Relaxed point defects in ZnGeN2 (Pna21)

Each is one defect in a periodic cell, named by the atoms that it adds and removes. Nearby atoms may have rearranged, and its site needn't be the most stable one. Unless it was free, the lattice is the bulk crystal's, which may come from another functional.

Zn in place of one N atom (Ge16N31Zn17, charge +5), loosely relaxed in r2SCAN+rVV10:
64
Lattice="-5.4332 -6.409 5.1765 5.4332 -6.409 5.1765 -5.4332 6.409 5.1765" pbc="T T T"
N 0.555 -2.35 2.002
N -2.162 -0.867 2.071
Ge -0.359 -0.838 2.561
N -0.231 -0.722 4.416
N -3.109 -2.423 4.545
N -3.246 -5.502 4.624
N -0.539 -4.092 4.629
N -3.243 0.884 4.635
N 2.172 -5.525 4.656
Zn -2.029 -0.704 4.999
Ge -5.052 0.904 5.082
Ge -5.012 -5.638 5.183
Ge 0.423 -5.573 5.228
Ge -2.308 -4.008 5.192
Ge 3.105 -4.008 5.199
Zn 0.494 -2.414 5.186
Ge -2.301 2.421 5.196
Zn -4.965 4.027 5.178
Zn -4.02 -1.137 6.141
N -5.03 -5.707 7.038
N -4.973 0.504 6.983
N -2.364 2.478 7.045
N 0.371 -5.678 7.076
N -2.372 -3.968 7.067
N 3.085 -3.893 7.056
N -2.203 -7.299 7.227
N 0.499 -2.328 7.196
N -2.223 -0.896 7.194
N 0.522 -8.732 7.261
Ge -0.443 -7.19 7.741
Ge -3.12 -8.82 7.787
Ge 2.318 -8.767 7.772
Zn -3.172 -5.647 7.811
Zn 2.257 -5.611 7.767
Zn -0.4 -4.009 7.771
Ge -0.36 -0.79 7.774
Zn -5.878 2.506 7.828
Zn -6.066 -4.285 7.852
Ge -6.167 -0.499 7.945
Zn -3.128 0.872 7.871
Ge -2.748 -2.482 7.988
N -3.063 -8.898 9.643
N -0.353 -7.111 9.645
N -8.517 -2.482 9.646
N -0.386 -0.733 9.625
N -3.085 -2.468 9.746
N -5.837 -0.703 9.698
N -0.592 -10.614 9.76
Zn 0.292 -8.979 9.768
N -3.197 -5.503 9.816
N -5.949 -4.094 9.79
N -0.563 -4.029 9.795
Zn -2.274 -7.212 10.337
Ge -4.958 -5.595 10.345
Zn -5.025 -2.418 10.373
Zn -7.772 -0.799 10.423
Zn -2.245 -0.741 10.417
Ge -2.301 -4.028 10.453
N -5.079 -5.693 12.196
N -2.323 -3.917 12.307
N -2.293 -7.285 12.355
Zn -5.937 -4.057 12.878
Ge -3.176 -8.826 12.978
Zn -3.262 -5.546 12.981

Zn in place of one N atom (Ge16N31Zn17, charge -1), loosely relaxed in r2SCAN+rVV10:
64
Lattice="-5.4332 -6.409 5.1765 5.4332 -6.409 5.1765 -5.4332 6.409 5.1765" pbc="T T T"
N 0.492 -2.42 2.039
Ge -0.511 -0.924 2.662
N -3.183 -5.529 4.466
N -3.121 -2.524 4.47
N 2.207 -5.531 4.64
N -0.514 -4.127 4.615
N -0.447 -0.842 4.578
N -3.258 0.894 4.599
Ge -5.011 -5.584 5.012
Ge 0.435 -5.613 5.203
Ge -2.298 -4.041 5.154
Ge 3.178 -4.014 5.156
Zn -5.013 -2.452 5.176
Zn 0.467 -2.472 5.193
Zn -2.336 -0.819 5.187
Ge -5.024 0.815 5.175
Ge -2.345 2.4 5.214
Zn -4.995 4.055 5.189
N 3.164 -3.934 7.048
N -2.224 -3.846 7.015
N -5.072 0.761 7.036
N 0.374 -5.707 7.065
N -2.417 2.491 7.058
N 0.462 -8.743 7.188
N 3.135 -7.382 7.209
N -2.229 -7.269 7.211
Zn -4.985 -5.488 7.187
N 0.574 -2.352 7.182
N -4.88 -2.177 7.171
N -2.229 -0.873 7.191
Ge -0.426 -0.834 7.663
Ge 2.215 -8.859 7.79
Ge -3.183 -8.805 7.785
Ge -0.432 -7.228 7.772
Zn 2.308 -5.633 7.752
Zn -0.38 -3.988 7.783
Ge -3.128 -2.398 7.755
Ge -5.847 -0.728 7.783
Zn -3.183 0.795 7.79
Zn -5.924 2.38 7.791
Zn -2.86 -5.487 7.941
Zn -5.894 -3.647 7.973
N -0.376 -0.743 9.499
N -0.556 -10.454 9.613
N -3.087 -8.902 9.646
N -0.359 -7.125 9.631
N -8.519 -2.484 9.64
N -3.09 -2.5 9.622
N -5.794 -0.714 9.648
N -0.526 -4.08 9.792
N -3.174 -5.557 9.902
N -5.995 -4.067 9.901
Ge -5.03 -5.656 10.24
Zn -7.718 -0.772 10.346
Zn -2.233 -7.257 10.383
Ge -2.291 -3.991 10.391
Zn -4.956 -2.389 10.369
Zn -2.203 -0.812 10.362
N -5.078 -5.719 12.13
N -2.37 -3.923 12.238
N -2.166 -7.325 12.384
Zn -3.198 -5.641 12.834
Zn -5.935 -4.044 12.815
Ge -3.111 -8.824 12.952

Zn in place of one N atom (Ge16N31Zn17, charge -3), loosely relaxed in r2SCAN+rVV10:
64
Lattice="-5.4332 -6.409 5.1765 5.4332 -6.409 5.1765 -5.4332 6.409 5.1765" pbc="T T T"
N 0.517 -2.352 2.039
Ge -0.426 -0.871 2.618
N -3.003 -2.465 4.351
N -0.351 -0.737 4.48
N 2.179 -5.516 4.598
N -0.507 -4.041 4.626
N -3.246 0.858 4.641
N -3.249 -5.45 4.68
Zn -4.981 -2.413 4.877
Ge 0.415 -5.567 5.193
Ge -5.025 -5.529 5.234
Ge 3.135 -4.01 5.169
Ge -2.283 -3.945 5.234
Zn 0.471 -2.399 5.242
Zn -2.268 -0.828 5.241
Ge -5.022 0.77 5.211
Ge -2.335 2.379 5.231
Zn -4.96 4.004 5.192
N 0.403 -5.689 7.044
N 2.916 -3.979 7.013
Zn -5.033 -2.593 7.034
N 0.505 -8.704 7.138
N -5.071 -5.806 7.072
N -2.134 -3.938 7.082
N -5.103 0.829 7.06
N -2.411 2.49 7.076
N -2.253 -7.285 7.201
N 3.25 -7.271 7.187
N 0.58 -2.279 7.246
N -2.044 -0.837 7.235
Ge 2.298 -8.793 7.684
Ge -0.46 -7.179 7.688
Ge -3.156 -8.799 7.798
Zn 2.237 -5.653 7.81
Zn -3.189 -5.503 7.756
Zn -0.324 -3.986 7.804
Ge -3.051 -2.378 7.79
Ge -5.893 -0.775 7.77
Ge -0.323 -0.758 7.819
Zn -3.204 0.732 7.76
Zn -5.914 2.43 7.806
Zn -6.071 -4.255 7.905
N -0.415 -7.07 9.534
N -0.608 -10.593 9.622
N -8.496 -2.5 9.643
N -3.082 -8.876 9.657
N -2.959 -2.452 9.719
N -0.287 -0.695 9.679
N -5.877 -0.627 9.702
N -3.224 -5.504 9.779
N -0.475 -4.098 9.804
N -6.003 -4.173 9.92
Zn -4.969 -2.399 10.115
Zn -2.206 -0.744 10.341
Zn -2.23 -7.198 10.402
Ge -4.979 -5.635 10.391
Ge -2.252 -4.008 10.363
Zn -7.739 -0.77 10.366
N -5.008 -5.655 12.239
N -2.341 -3.921 12.218
N -2.32 -7.165 12.414
Zn -5.92 -3.995 12.824
Ge -3.064 -8.777 12.946
Zn -3.187 -5.525 13.027

Zn in place of one N atom (Ge16N31Zn17, charge +2, atomic moments summing to 0.8 μB), loosely relaxed in r2SCAN+rVV10:
64
Lattice="-5.4332 -6.409 5.1765 5.4332 -6.409 5.1765 -5.4332 6.409 5.1765" pbc="T T T"
N 0.545 -2.332 2.031
Ge -0.381 -0.849 2.623
N -2.972 -2.469 4.415
N -0.349 -0.701 4.482
N -3.226 -5.487 4.638
N 2.234 -5.501 4.625
N -0.485 -4.076 4.596
N -3.227 0.901 4.635
Ge -4.976 -5.607 5.219
Ge 0.454 -5.577 5.161
Ge -2.239 -4.005 5.188
Ge 3.12 -3.978 5.199
Zn 0.465 -2.394 5.202
Zn -2.236 -0.777 5.208
Ge -5.004 0.824 5.195
Ge -2.325 2.422 5.248
Zn -4.977 4.019 5.189
Zn -5.264 -2.73 6.723
N 0.408 -5.657 7.023
N -5.039 -5.708 7.086
N -2.237 -3.973 7.051
N 3.089 -3.862 7.073
N -5.064 0.716 7.058
N -2.357 2.487 7.104
N -2.211 -7.287 7.195
N 3.289 -7.244 7.19
N 0.52 -2.302 7.218
N -2.192 -0.901 7.219
N 0.544 -8.693 7.279
Ge 2.394 -8.777 7.705
Ge -0.452 -7.128 7.713
Ge -3.128 -8.798 7.802
Zn -3.143 -5.594 7.792
Zn 2.235 -5.622 7.79
Zn -0.387 -3.988 7.794
Ge -3.066 -2.467 7.761
Ge -0.421 -0.801 7.798
Ge -5.983 -0.72 7.793
Zn -3.175 0.772 7.784
Zn -5.87 2.411 7.767
Zn -6.193 -4.468 8.028
Zn 0.527 -8.769 9.615
N -0.4 -7.063 9.601
N -3.075 -2.48 9.641
N -3.066 -8.867 9.663
N -8.507 -2.47 9.669
N -5.794 -0.697 9.653
N -0.352 -0.684 9.658
N -3.236 -5.503 9.8
N -0.501 -4.077 9.8
N -5.96 -4.089 9.89
N -0.477 -10.431 9.952
Ge -2.275 -4.007 10.349
Zn -2.243 -0.785 10.342
Zn -2.273 -7.176 10.381
Ge -4.98 -5.615 10.413
Zn -4.964 -2.389 10.358
Zn -7.701 -0.778 10.364
N -2.323 -3.915 12.207
N -5.088 -5.677 12.267
N -2.325 -7.202 12.404
Zn -5.91 -4.009 12.917
Ge -3.164 -8.755 12.993
Zn -3.219 -5.52 12.985

Zn in place of one N atom (Ge16N31Zn17, charge -2, atomic moments summing to 0.6 μB), loosely relaxed in r2SCAN+rVV10:
64
Lattice="-5.4332 -6.409 5.1765 5.4332 -6.409 5.1765 -5.4332 6.409 5.1765" pbc="T T T"
N 0.524 -2.351 2.035
Ge -0.413 -0.864 2.611
N -3.02 -2.46 4.378
N -0.347 -0.718 4.469
N 2.172 -5.52 4.606
N -0.51 -4.042 4.628
N -3.231 0.868 4.641
N -3.25 -5.449 4.672
Zn -5.01 -2.48 4.843
Ge 0.412 -5.56 5.208
Ge -5.024 -5.548 5.211
Ge 3.125 -4.012 5.161
Ge -2.283 -3.948 5.236
Zn 0.467 -2.391 5.227
Zn -2.253 -0.818 5.23
Ge -5.009 0.765 5.217
Ge -2.32 2.399 5.207
Zn -4.961 3.999 5.187
N 2.942 -3.954 7.017
Zn -5.028 -2.565 7.018
N -5.063 -5.78 7.061
N 0.407 -5.687 7.06
N -2.143 -3.944 7.087
N -5.096 0.775 7.071
N -2.401 2.491 7.055
N 0.518 -8.704 7.16
N -2.239 -7.284 7.212
N 3.259 -7.268 7.19
N 0.558 -2.284 7.232
N -2.067 -0.843 7.229
Ge 2.314 -8.79 7.705
Ge -0.449 -7.18 7.712
Ge -3.147 -8.801 7.792
Zn 2.238 -5.647 7.807
Zn -3.17 -5.522 7.758
Zn -0.332 -3.99 7.814
Ge -3.026 -2.388 7.811
Ge -5.941 -0.774 7.823
Ge -0.338 -0.756 7.801
Zn -3.193 0.744 7.766
Zn -5.896 2.413 7.804
Zn -6.12 -4.296 7.856
N -0.623 -10.622 9.61
N -0.395 -7.094 9.564
N -8.499 -2.487 9.634
N -3.081 -8.877 9.652
N -2.962 -2.462 9.727
N -0.293 -0.708 9.664
N -5.882 -0.628 9.734
N -3.215 -5.502 9.778
N -5.976 -4.123 9.847
N -0.471 -4.109 9.816
Zn -4.949 -2.366 10.202
Zn -2.207 -0.746 10.344
Zn -2.232 -7.199 10.402
Ge -4.975 -5.612 10.364
Ge -2.244 -4.014 10.377
Zn -7.75 -0.763 10.38
N -5.03 -5.65 12.211
N -2.33 -3.918 12.231
N -2.338 -7.157 12.417
Zn -5.921 -3.996 12.821
Ge -3.1 -8.762 12.941
Zn -3.209 -5.513 13.018

Zn in place of one Ge atom (Ge15N32Zn17, charge -2), relaxed in r2SCAN+rVV10:
64
Lattice="-5.4332 -6.409 5.1765 5.4332 -6.409 5.1765 -5.4332 6.409 5.1765" pbc="T T T"
N 0.51 -2.313 2.026
Ge -0.412 -0.77 2.605
N -3.076 -2.495 4.457
N -0.391 -0.727 4.486
N -3.124 -5.536 4.577
N 2.195 -5.507 4.618
N -0.49 -4.073 4.616
N -3.241 0.893 4.61
Zn -5.005 -5.598 5.193
Ge 0.427 -5.595 5.176
Ge -2.29 -4.044 5.161
Ge 3.158 -3.98 5.162
Zn -4.987 -2.442 5.173
Zn 0.448 -2.395 5.184
Zn -2.273 -0.809 5.177
Ge -5.012 0.806 5.18
Ge -2.297 2.405 5.183
Zn -4.985 4.036 5.171
N 0.361 -5.696 7.044
N -2.338 -3.916 7.041
N 3.069 -3.918 7.042
N -5.074 0.718 7.045
N -2.374 2.489 7.042
N 0.528 -8.726 7.192
N -2.185 -7.309 7.207
N 3.234 -7.297 7.211
N -5.057 -5.679 7.169
N -4.915 -2.314 7.203
N 0.526 -2.32 7.189
N -2.216 -0.888 7.184
Ge -3.154 -8.805 7.772
Ge 2.298 -8.809 7.772
Ge -0.417 -7.222 7.769
Zn -3.191 -5.611 7.751
Zn 2.266 -5.608 7.754
Zn -5.89 -4.022 7.754
Zn -0.455 -3.996 7.763
Ge -3.14 -2.405 7.763
Ge -5.857 -0.808 7.771
Ge -0.436 -0.817 7.8
Zn -3.171 0.794 7.776
Zn -5.894 2.414 7.771
N -3.122 -8.872 9.633
N -0.355 -7.119 9.632
N -8.507 -2.487 9.632
N -3.098 -2.501 9.629
N -0.423 -0.804 9.606
N -5.771 -0.721 9.631
N -0.573 -10.405 9.749
N -3.231 -5.525 9.807
N -5.96 -4.089 9.809
N -0.52 -4.101 9.789
Zn -2.255 -7.213 10.348
Zn -2.232 -0.788 10.349
Ge -5.017 -5.615 10.357
Ge -2.295 -4.007 10.353
Zn -4.974 -2.411 10.353
Zn -7.702 -0.775 10.352
N -5.078 -5.704 12.219
N -2.349 -3.914 12.214
N -2.19 -7.305 12.368
Ge -3.142 -8.809 12.943
Zn -3.19 -5.607 12.973
Zn -5.898 -4.02 12.971

Ge in place of one N atom (Ge17N31Zn16, charge +5), loosely relaxed in r2SCAN+rVV10:
64
Lattice="-5.4332 -6.409 5.1765 5.4332 -6.409 5.1765 -5.4332 6.409 5.1765" pbc="T T T"
N 0.488 -2.289 2.003
Ge -0.464 -0.88 2.69
N -3.15 -2.475 4.489
N -0.388 -0.695 4.522
N 2.168 -5.526 4.575
N -0.555 -4.089 4.614
N -3.288 0.878 4.594
N -3.35 -5.549 4.92
Zn 0.445 -2.42 5.148
Ge 0.411 -5.6 5.151
Ge -2.292 -3.953 5.151
Ge 3.086 -4.031 5.151
Zn -5.036 -2.368 5.173
Zn -2.333 -0.776 5.177
Ge -5.038 0.81 5.188
Ge -2.365 2.381 5.171
Zn -5.018 4.01 5.162
Ge -3.754 -5.675 6.84
N 0.351 -5.674 7.014
N 3.085 -3.951 7.018
N -5.094 0.714 7.037
N -2.421 2.513 7.023
N -2.522 -4.087 7.074
N 0.507 -2.362 7.143
N 0.536 -8.707 7.154
N -2.314 -7.182 7.187
N 3.256 -7.245 7.203
N -4.958 -2.343 7.185
N -2.273 -0.98 7.16
Ge -0.366 -7.219 7.686
Zn -0.376 -3.987 7.743
Ge -0.525 -0.943 7.698
Zn -3.192 0.775 7.744
Ge -3.189 -8.805 7.773
Ge 2.287 -8.752 7.817
Zn 2.24 -5.599 7.765
Zn -6.009 -3.86 7.85
Ge -3.216 -2.446 7.803
Ge -5.854 -0.802 7.776
Zn -5.872 2.391 7.783
Zn -2.072 -5.638 8.617
N -3.122 -8.907 9.619
N -0.47 -7.064 9.561
N -8.585 -2.521 9.622
N -0.436 -0.762 9.568
N -5.816 -0.706 9.629
N -0.58 -10.413 9.729
N -3.121 -2.454 9.653
N -5.996 -4.098 9.817
N -0.615 -4.118 9.764
N -3.241 -5.492 10.128
Zn -7.671 -0.895 10.218
Zn -5.005 -2.391 10.322
Ge -5.058 -5.573 10.425
Zn -2.296 -0.756 10.355
Zn -2.273 -7.371 10.474
Ge -2.325 -3.869 10.497
N -2.344 -3.86 12.34
N -2.203 -7.355 12.442
N -5.131 -5.709 12.392
Zn -3.099 -5.65 12.597
Zn -6.005 -3.856 12.823
Ge -3.173 -8.859 12.944
Ge -5.107 -5.536 14.677

Ge in place of one N atom (Ge17N31Zn16, charge -1), loosely relaxed in r2SCAN+rVV10:
64
Lattice="-5.4332 -6.409 5.1765 5.4332 -6.409 5.1765 -5.4332 6.409 5.1765" pbc="T T T"
N 0.529 -2.337 2.033
Ge -0.413 -0.852 2.609
N -3.013 -2.474 4.378
N -0.349 -0.725 4.471
N 2.186 -5.523 4.603
N -0.501 -4.058 4.619
N -3.242 0.868 4.64
N -3.245 -5.469 4.662
Zn -4.98 -2.416 4.832
Ge -5.022 -5.579 5.202
Ge 0.427 -5.568 5.198
Ge -2.27 -3.969 5.207
Ge 3.134 -4.015 5.168
Zn 0.473 -2.397 5.214
Zn -2.254 -0.816 5.21
Ge -5.019 0.788 5.196
Ge -2.325 2.39 5.223
Zn -4.961 3.999 5.189
N 0.392 -5.686 7.046
N 2.963 -3.956 7.025
Ge -5.037 -2.543 7.047
N -5.064 -5.773 7.054
N -2.192 -3.94 7.068
N -5.09 0.803 7.059
N -2.39 2.493 7.07
N 0.517 -8.705 7.167
N -2.232 -7.288 7.202
N 3.256 -7.275 7.195
N 0.55 -2.291 7.222
N -2.088 -0.845 7.223
Ge 2.311 -8.794 7.706
Ge -0.45 -7.18 7.709
Ge -3.144 -8.8 7.795
Zn -3.174 -5.551 7.758
Zn 2.237 -5.643 7.801
Zn -0.355 -3.994 7.795
Ge -2.974 -2.39 7.823
Ge -0.348 -0.768 7.798
Ge -5.952 -0.681 7.819
Zn -3.186 0.768 7.765
Zn -5.895 2.44 7.792
Zn -6.092 -4.291 7.909
N -0.407 -7.074 9.557
N -8.498 -2.495 9.638
N -0.58 -10.58 9.672
N -3.073 -8.882 9.655
N -2.991 -2.463 9.708
N -0.314 -0.718 9.658
N -5.857 -0.645 9.703
N -3.23 -5.501 9.778
N -0.49 -4.093 9.801
N -5.986 -4.139 9.892
Zn -4.967 -2.391 10.239
Zn -2.247 -7.192 10.381
Ge -4.986 -5.624 10.382
Ge -2.26 -4.015 10.37
Zn -7.74 -0.779 10.373
Zn -2.216 -0.754 10.358
N -5.032 -5.663 12.232
N -2.335 -3.918 12.223
N -2.31 -7.191 12.407
Ge -3.113 -8.785 12.948
Zn -5.914 -4 12.858
Zn -3.201 -5.531 13.004

Ge in place of one N atom (Ge17N31Zn16, charge +2, atomic moments summing to 0.7 μB), relaxed in r2SCAN+rVV10:
64
Lattice="-5.4332 -6.409 5.1765 5.4332 -6.409 5.1765 -5.4332 6.409 5.1765" pbc="T T T"
N 0.549 -2.325 2.015
Ge -0.39 -0.852 2.611
N -3.025 -2.473 4.442
N -0.349 -0.703 4.464
N -3.238 -5.479 4.646
N 2.202 -5.523 4.624
N -0.493 -4.071 4.606
N -3.218 0.891 4.632
Ge -4.999 -5.616 5.186
Ge 0.44 -5.569 5.197
Ge -2.248 -3.999 5.204
Ge 3.115 -4.001 5.16
Zn 0.468 -2.391 5.193
Zn -2.234 -0.789 5.199
Ge -4.993 0.803 5.194
Ge -2.32 2.425 5.21
Zn -4.97 4.002 5.177
N 3.052 -3.878 7.037
Ge -5.087 -2.494 6.973
N -5.04 -5.718 7.056
N 0.421 -5.681 7.052
N -2.188 -3.99 7.065
N -5.06 0.731 7.064
N -2.379 2.485 7.061
N 0.536 -8.707 7.247
N -2.203 -7.289 7.211
N 3.278 -7.261 7.201
N 0.522 -2.305 7.204
N -2.16 -0.889 7.216
Ge 2.355 -8.782 7.731
Ge -0.436 -7.164 7.735
Ge -3.125 -8.801 7.788
Zn -3.14 -5.592 7.782
Zn 2.247 -5.634 7.794
Zn -0.35 -4.005 7.806
Ge -2.919 -2.475 7.831
Ge -0.39 -0.786 7.778
Zn -3.166 0.77 7.786
Zn -5.866 2.437 7.782
Zn -6.183 -4.425 7.923
Ge -6.082 -0.604 7.856
N -3.069 -8.875 9.648
N -0.384 -7.101 9.621
N -8.504 -2.468 9.642
N -0.34 -0.718 9.641
N -0.562 -10.566 9.735
N -3.032 -2.486 9.69
N -5.837 -0.671 9.696
Zn 0.445 -8.883 9.783
N -3.226 -5.499 9.788
N -5.951 -4.073 9.816
N -0.493 -4.099 9.813
Zn -4.955 -2.37 10.342
Zn -2.273 -7.183 10.375
Ge -4.978 -5.607 10.369
Ge -2.259 -4.025 10.387
Zn -7.737 -0.775 10.391
Zn -2.227 -0.776 10.358
N -5.097 -5.663 12.214
N -2.318 -3.913 12.241
N -2.373 -7.16 12.4
Zn -5.93 -4.01 12.866
Ge -3.165 -8.746 12.967
Zn -3.266 -5.494 12.993

Ge in place of one N atom (Ge17N31Zn16, charge +4, atomic moments summing to 0.7 μB), loosely relaxed in r2SCAN+rVV10:
64
Lattice="-5.4332 -6.409 5.1765 5.4332 -6.409 5.1765 -5.4332 6.409 5.1765" pbc="T T T"
N 0.559 -2.367 2.021
Ge -0.373 -0.907 2.63
N -2.966 -2.466 4.412
N -0.355 -0.715 4.487
N -3.22 -5.494 4.633
N 2.248 -5.501 4.634
N -0.488 -4.083 4.594
N -3.221 0.913 4.619
Ge -4.952 -5.63 5.243
Ge 0.461 -5.57 5.156
Ge -2.246 -4.003 5.168
Ge 3.105 -3.97 5.171
Zn 0.462 -2.403 5.2
Zn -2.24 -0.774 5.198
Ge -5.003 0.845 5.157
Zn -4.989 4.026 5.189
Ge -2.335 2.428 5.254
Ge -5.595 -2.854 6.694
N 0.432 -5.635 7.017
N -2.291 -3.975 7.038
N -5.035 0.719 7.026
N -5.012 -5.788 7.095
N -2.351 2.482 7.115
N -2.194 -7.289 7.186
N 3.3 -7.251 7.187
N 0.517 -2.312 7.216
N -2.224 -0.913 7.21
N 0.557 -8.674 7.276
Ge 2.405 -8.779 7.702
Ge -0.444 -7.11 7.705
Ge -3.118 -8.796 7.794
Zn -3.139 -5.624 7.802
Zn 2.258 -5.646 7.793
Zn -0.406 -3.991 7.785
Ge -3.002 -2.481 7.804
Ge -0.43 -0.809 7.804
Ge -6.046 -0.577 7.798
Zn -3.162 0.776 7.787
Zn -5.865 2.414 7.766
Zn -6.141 -4.633 8.128
Zn 0.553 -8.726 9.581
N -0.404 -7.043 9.587
N -3.088 -2.481 9.645
N -5.785 -0.699 9.619
N -3.066 -8.859 9.658
N -8.511 -2.459 9.682
N -0.367 -0.665 9.654
N -3.238 -5.507 9.801
N -0.513 -4.06 9.786
N -5.958 -4.097 9.939
N -0.431 -10.365 10.133
Zn -4.974 -2.388 10.345
Zn -2.273 -7.17 10.355
Ge -4.97 -5.645 10.425
Ge -2.28 -4.021 10.355
Zn -7.7 -0.777 10.373
Zn -2.241 -0.787 10.353
N -2.182 -10.152 12.248
N -2.32 -3.92 12.208
N -5.096 -5.692 12.278
N -2.34 -7.183 12.392
Zn -5.877 -3.963 12.756
Ge -3.181 -8.729 13.023
Zn -3.248 -5.495 12.995

Ge in place of one Zn atom (Ge17N32Zn15, charge +2), relaxed in r2SCAN+rVV10:
64
Lattice="-5.4332 -6.409 5.1765 5.4332 -6.409 5.1765 -5.4332 6.409 5.1765" pbc="T T T"
N 0.518 -2.31 2.015
Ge -0.42 -0.805 2.591
N -3.189 -2.502 4.491
N -0.375 -0.719 4.456
N -3.226 -5.523 4.608
N 2.222 -5.5 4.617
N -0.526 -4.081 4.609
N -3.237 0.887 4.61
Ge -4.979 -5.615 5.199
Ge 0.437 -5.598 5.174
Ge -2.277 -4.043 5.2
Ge 3.113 -3.975 5.2
Ge -4.956 -2.402 5.169
Zn 0.456 -2.396 5.185
Zn -2.24 -0.77 5.18
Ge -4.988 0.818 5.204
Ge -2.295 2.408 5.181
Zn -4.984 4.009 5.171
N -5.072 -5.683 7.049
N 0.366 -5.701 7.046
N -2.352 -3.931 7.049
N -2.351 2.49 7.048
N 3.087 -3.906 7.054
N -4.899 -2.299 7.075
N -5.062 0.722 7.054
N 0.514 -8.736 7.204
N -2.195 -7.291 7.213
N 3.233 -7.296 7.216
N 0.517 -2.313 7.21
N -2.195 -0.883 7.194
Ge 2.287 -8.803 7.732
Ge -0.424 -7.224 7.732
Ge -3.146 -8.809 7.762
Zn -3.178 -5.613 7.776
Zn 2.261 -5.602 7.763
Zn -5.908 -4.023 7.784
Zn -0.446 -4.005 7.764
Ge -3.097 -2.4 7.761
Ge -5.878 -0.771 7.765
Ge -0.419 -0.796 7.766
Zn -3.163 0.804 7.77
Zn -5.887 2.421 7.76
N -3.082 -8.882 9.629
N -8.52 -2.482 9.644
N -3.089 -2.487 9.616
N -5.773 -0.721 9.617
N -0.378 -0.676 9.633
N -0.304 -7.225 9.667
N -0.461 -10.39 9.833
N -3.237 -5.524 9.793
N -5.951 -4.088 9.784
N -0.529 -4.127 9.784
Zn -4.976 -2.413 10.347
Zn -2.308 -7.2 10.365
Ge -5.015 -5.606 10.356
Ge -2.3 -4.011 10.355
Zn -7.679 -0.808 10.354
Zn -2.263 -0.796 10.357
N -5.07 -5.685 12.223
N -2.353 -3.914 12.227
N -2.2 -7.296 12.375
Zn -3.178 -5.605 12.936
Zn -5.9 -4.01 12.903
Ge -3.148 -8.802 12.96

Ge in place of one Zn atom (Ge17N32Zn15, charge +1, atomic moments summing to 0.7 μB), loosely relaxed in r2SCAN+rVV10:
64
Lattice="-5.4332 -6.409 5.1765 5.4332 -6.409 5.1765 -5.4332 6.409 5.1765" pbc="T T T"
N 0.526 -2.314 2.026
Ge -0.421 -0.812 2.601
N -3.193 -2.495 4.5
N -0.376 -0.72 4.464
N -3.231 -5.528 4.614
N 2.198 -5.515 4.608
N -0.542 -4.071 4.608
N -3.228 0.899 4.61
Ge -4.993 -5.662 5.189
Ge 0.42 -5.586 5.166
Ge -2.3 -4.028 5.205
Ge 3.127 -4.01 5.183
Ge -5.053 -2.401 5.17
Zn 0.465 -2.401 5.178
Zn -2.256 -0.778 5.186
Ge -4.991 0.861 5.191
Ge -2.281 2.41 5.175
Zn -4.964 4.002 5.181
N -5.068 -5.7 7.05
N 0.373 -5.677 7.03
N 3.098 -3.915 7.043
N -5.06 0.73 7.049
N -2.349 2.494 7.038
N -2.351 -3.923 7.059
N 0.505 -8.72 7.205
N -2.2 -7.289 7.198
N 3.233 -7.298 7.222
N -4.88 -2.298 7.161
N 0.533 -2.318 7.195
N -2.184 -0.885 7.2
Ge -0.428 -7.189 7.728
Ge -3.135 -8.807 7.765
Ge 2.275 -8.8 7.755
Zn -3.176 -5.611 7.775
Zn 2.262 -5.6 7.762
Zn -5.89 -4.02 7.774
Zn -0.447 -3.996 7.767
Ge -3.097 -2.393 7.789
Ge -5.861 -0.774 7.77
Ge -0.409 -0.809 7.766
Zn -3.161 0.805 7.765
Zn -5.893 2.421 7.765
N -3.069 -8.895 9.63
N -0.336 -7.084 9.617
N -8.507 -2.485 9.63
N -3.081 -2.484 9.645
N -5.788 -0.711 9.625
N -0.37 -0.741 9.633
N -0.51 -10.553 9.77
N -3.231 -5.52 9.795
N -5.94 -4.089 9.784
N -0.528 -4.073 9.79
Zn -4.974 -2.402 10.348
Zn -7.684 -0.806 10.35
Zn -2.275 -7.199 10.356
Ge -5.007 -5.608 10.357
Ge -2.296 -4.005 10.369
Zn -2.258 -0.792 10.362
N -5.06 -5.698 12.219
N -2.361 -3.913 12.239
N -2.189 -7.293 12.373
Ge -3.131 -8.807 12.944
Zn -3.174 -5.611 12.942
Zn -5.896 -4.018 12.902
